Relaxed structures from a DFT study of the gas-phase ligand exchange Nb((CH3)3CN)(N(CH3)2)3 + Al(CH3)3 → Nb((CH3)3CN)(N(CH3)2)2(CH3) + Al(N(CH3)2)(CH3)2

They can include metastable forms and fragments. Learned potentials proposed many of the starting structures.

The products' complex (1 Al, 13 C, 36 H, 4 N and 1 Nb atoms, singlet), relaxed in ωB97X-D3(BJ):
55
pbc="F F F"
Nb -0.718 -0.004 -0.179
C -0.475 1.356 -3.78
H -0.106 1.655 -4.775
H -0.768 2.26 -3.224
H -1.372 0.731 -3.91
C 0.602 0.584 -3.006
C 0.979 -0.702 -3.756
H 0.093 -1.341 -3.889
H 1.734 -1.271 -3.192
H 1.392 -0.468 -4.751
C 1.844 1.463 -2.806
H 1.579 2.383 -2.263
H 2.283 1.748 -3.777
H 2.61 0.925 -2.227
N 0.056 0.229 -1.717
C -2.828 -1.612 0.764
H -3.88 -1.34 0.556
H -2.48 -0.941 1.574
H -2.802 -2.641 1.168
N -1.994 -1.466 -0.414
C -2.387 -2.307 -1.521
H -1.712 -2.139 -2.371
H -2.346 -3.378 -1.246
H -3.421 -2.084 -1.846
C 0.464 -2.6 1.25
H -0.461 -2.605 1.84
H 0.286 -3.176 0.326
H 1.238 -3.127 1.84
N 0.878 -1.226 0.946
C 2.141 -1.27 0.193
H 2.489 -0.256 -0.041
H 2.933 -1.773 0.778
H 2.015 -1.81 -0.76
C 1.019 2.316 0.865
H 0.494 3.013 0.188
H 1.78 1.785 0.277
H 1.544 2.91 1.635
N 0.077 1.368 1.479
C -0.861 2.115 2.324
H -0.337 2.573 3.184
H -1.356 2.921 1.76
H -1.639 1.449 2.722
Al 0.949 -0.047 2.462
C -0.277 -0.712 3.86
H 0.114 -1.644 4.306
H -0.361 0.016 4.686
H -1.307 -0.933 3.53
C -2.267 1.569 -0.347
H -2.989 1.545 0.489
H -2.834 1.377 -1.275
H -1.869 2.595 -0.416
C 2.777 0.425 3.019
H 2.763 1.214 3.793
H 3.291 -0.442 3.471
H 3.422 0.79 2.202

The reactants' complex (1 Al, 13 C, 36 H, 4 N and 1 Nb atoms, singlet), relaxed in ωB97X-D3(BJ):
55
pbc="F F F"
Nb -0.591 0.416 0.388
C 1.773 1.84 -2.459
H 2.086 2.348 -3.385
H 2.171 0.815 -2.476
H 2.214 2.374 -1.603
C 0.242 1.822 -2.349
C -0.301 3.259 -2.368
H 0.182 3.872 -1.593
H -1.388 3.262 -2.19
H -0.105 3.729 -3.345
C -0.363 1.022 -3.511
H -0.034 -0.026 -3.468
H -0.049 1.45 -4.476
H -1.463 1.05 -3.466
N -0.134 1.196 -1.096
C -2.787 -1.071 -1.24
H -2.766 -2.163 -1.413
H -2.268 -0.581 -2.072
H -3.846 -0.747 -1.246
N -2.144 -0.74 0.017
C -2.818 -1.343 1.156
H -2.23 -1.218 2.081
H -3.817 -0.899 1.326
H -2.936 -2.431 1.018
C 0.98 -0.689 2.662
H 0.014 -1.153 2.908
H 1.764 -1.346 3.075
H 1.043 0.291 3.166
N 1.131 -0.552 1.204
C 2.365 0.2 0.908
H 2.566 0.171 -0.17
H 2.278 1.256 1.223
H 3.223 -0.249 1.433
C -1.66 1.619 2.899
H -1.081 2.014 3.755
H -1.781 0.538 3.064
H -2.668 2.073 2.932
N -0.989 1.897 1.639
C -0.813 3.325 1.439
H -1.787 3.851 1.43
H -0.206 3.764 2.253
H -0.307 3.515 0.487
Al 1.285 -2.384 0.359
C 3.127 -2.964 0.823
H 3.919 -2.406 0.293
H 3.359 -2.91 1.903
H 3.251 -4.025 0.539
C 0.984 -2.061 -1.577
H -0.036 -1.725 -1.828
H 1.124 -3.027 -2.096
H 1.69 -1.352 -2.042
C -0.138 -3.52 1.164
H -0.447 -3.295 2.199
H -1.05 -3.531 0.544
H 0.234 -4.562 1.183
